Relaxed crystal structures

Pd2Sb (Pnma), relaxed in r2SCAN:
{"group": "Pnma", "cell": {"a": 5.52, "b": 4.406, "c": 8.544}, "sites": [["Sb", "4c", 0.7057, 0.25, 0.6337], ["Pd", "4c", 0.0789, 0.25, 0.1929], ["Pd", "4c", 0.1785, 0.25, 0.5346]]}

TcNiSi (Pnma), relaxed in r2SCAN:
{"group": "Pnma", "cell": {"a": 5.642, "b": 3.705, "c": 6.927}, "sites": [["Si", "4c", 0.7534, 0.25, 0.6215], ["Tc", "4c", 0.0262, 0.25, 0.1817], ["Ni", "4c", 0.1463, 0.25, 0.5605]]}

TcCoSi (Pnma), relaxed in r2SCAN:
{"group": "Pnma", "cell": {"a": 5.707, "b": 3.729, "c": 6.745}, "sites": [["Si", "4c", 0.7581, 0.25, 0.6191], ["Tc", "4c", 0.0252, 0.25, 0.1806], ["Co", "4c", 0.1439, 0.25, 0.5597]]}

MoIrPt (Pnma), relaxed in r2SCAN:
{"group": "Pnma", "cell": {"a": 4.839, "b": 4.438, "c": 8.285}, "sites": [["Mo", "4c", 0.1762, 0.25, 0.0021], ["Ir", "4c", 0.1714, 0.25, 0.3335], ["Pt", "4c", 0.1653, 0.25, 0.6673]]}
